Relaxed surfaces of RhCo2Pt (P2/m)

Miller indices refer to the conventional cell with roughly a = 4.6 Å, b = 2.7 Å, c = 8.5 Å, beta = 90.2°. A slab's termination, or an adsorbate's site, needn't be the most stable one. Unless it was free, the lattice is the bulk crystal's, which may come from another functional.

A (001) slab (8 Co, 4 Pt and 4 Rh atoms, net moment 22.2 μB), relaxed in r2SCAN:
16
Lattice="2.6835 0 0 0 4.5582 0 0 0 29.1005" pbc="T T F"
Pt 0 3.739 7.146
Co 1.342 1.503 7.261
Rh 0 0.806 9.29
Co 1.342 3.014 9.263
Co 1.342 1.529 11.339
Rh 0 3.697 11.348
Pt 0 0.807 13.461
Co 1.342 3.028 13.474
Co 1.342 1.535 15.626
Pt 0 3.755 15.639
Rh 0 0.865 17.753
Co 1.342 3.033 17.761
Co 1.342 1.549 19.838
Rh 0 3.756 19.81
Co 1.342 3.06 21.84
Pt 0 0.823 21.955

A (001) slab with O added as an adsorbate (32 Co, 1 O, 16 Pt and 16 Rh atoms, net moment 89.2 μB), relaxed in r2SCAN with the first 32 atoms held:
65
Lattice="5.367 4.5582 0 -5.367 4.5582 0 0 0 29.1005" pbc="T T F"
Pt -2.684 3.739 5.896
Pt 0 3.739 5.896
Pt 2.684 3.739 5.896
Pt 0 8.298 5.896
Co -1.342 1.503 6.011
Co 1.342 1.503 6.011
Co -1.342 6.061 6.011
Co 1.342 6.061 6.011
Rh 0 0.806 8.04
Co -1.342 3.014 8.013
Co 1.342 3.014 8.013
Rh -2.684 5.365 8.04
Rh 0 5.365 8.04
Rh 2.684 5.365 8.04
Co -1.342 7.572 8.013
Co 1.342 7.572 8.013
Co -1.342 1.529 10.089
Co 1.342 1.529 10.089
Rh -2.684 3.697 10.098
Rh 0 3.697 10.098
Rh 2.684 3.697 10.098
Co -1.342 6.087 10.089
Co 1.342 6.087 10.089
Rh 0 8.256 10.098
Pt 0 0.807 12.211
Co -1.342 3.028 12.224
Co 1.342 3.028 12.224
Pt -2.684 5.366 12.211
Pt 0 5.366 12.211
Pt 2.684 5.366 12.211
Co -1.342 7.586 12.224
Co 1.342 7.586 12.224
Co -1.343 1.535 14.377
Co 1.345 1.534 14.371
Pt -2.684 3.756 14.384
Pt 0.002 3.754 14.392
Pt 2.684 3.754 14.388
Co -1.345 6.092 14.371
Co 1.343 6.093 14.377
Pt -0.002 8.312 14.392
Rh 0.005 0.874 16.497
Co -1.347 3.038 16.504
Co 1.352 3.041 16.518
Rh -2.684 5.415 16.503
Rh -0.005 5.432 16.497
Rh 2.684 5.42 16.502
Co -1.352 7.599 16.518
Co 1.347 7.597 16.504
Co -1.345 1.563 18.567
Co 1.355 1.554 18.584
Rh -2.684 3.768 18.573
Rh 0.01 3.757 18.553
Rh 2.684 3.752 18.58
Co -1.355 6.112 18.584
Co 1.345 6.121 18.567
Rh -0.01 8.315 18.553
Co -1.32 3.081 20.584
Co 1.32 7.639 20.584
Pt -0.019 0.84 20.666
Co 1.261 3.095 20.708
Pt -2.684 5.296 20.741
Pt 0.019 5.398 20.666
Pt 2.684 5.463 20.674
Co -1.261 7.654 20.708
O 2.684 2.563 21.781

A (001) slab with O added as an adsorbate (32 Co, 1 O, 16 Pt and 16 Rh atoms, net moment 89 μB), relaxed in r2SCAN with the first 32 atoms held:
65
Lattice="5.367 4.5582 0 -5.367 4.5582 0 0 0 29.1005" pbc="T T F"
Pt -2.684 3.739 5.896
Pt 0 3.739 5.896
Pt 2.684 3.739 5.896
Pt 0 8.298 5.896
Co -1.342 1.503 6.011
Co 1.342 1.503 6.011
Co -1.342 6.061 6.011
Co 1.342 6.061 6.011
Rh 0 0.806 8.04
Co -1.342 3.014 8.013
Co 1.342 3.014 8.013
Rh -2.684 5.365 8.04
Rh 0 5.365 8.04
Rh 2.684 5.365 8.04
Co -1.342 7.572 8.013
Co 1.342 7.572 8.013
Co -1.342 1.529 10.089
Co 1.342 1.529 10.089
Rh -2.684 3.697 10.098
Rh 0 3.697 10.098
Rh 2.684 3.697 10.098
Co -1.342 6.087 10.089
Co 1.342 6.087 10.089
Rh 0 8.256 10.098
Pt 0 0.807 12.211
Co -1.342 3.028 12.224
Co 1.342 3.028 12.224
Pt -2.684 5.366 12.211
Pt 0 5.366 12.211
Pt 2.684 5.366 12.211
Co -1.342 7.586 12.224
Co 1.342 7.586 12.224
Co -1.345 1.531 14.375
Co 1.345 1.531 14.375
Pt -2.682 3.754 14.391
Pt 0 3.75 14.383
Pt 2.682 3.754 14.391
Co -1.348 6.09 14.375
Co 1.348 6.09 14.375
Pt 0 8.309 14.384
Rh 0 0.864 16.489
Co -1.332 3.038 16.511
Co 1.332 3.038 16.511
Rh -2.687 5.427 16.506
Rh 0 5.43 16.487
Rh 2.687 5.427 16.506
Co -1.344 7.593 16.504
Co 1.344 7.593 16.504
Rh 0 3.779 18.549
Rh 0 8.321 18.536
Co -1.321 1.568 18.591
Co 1.321 1.568 18.591
Rh -2.673 3.745 18.555
Rh 2.673 3.745 18.555
Co -1.322 6.11 18.582
Co 1.322 6.11 18.582
Co -1.337 7.614 20.564
Co 1.337 7.614 20.564
Pt 0 0.751 20.683
Co -1.417 3.036 20.679
Co 1.417 3.036 20.679
Pt -2.701 5.385 20.667
Pt 2.701 5.385 20.667
Pt 0 5.47 20.763
O 0 3.62 21.731
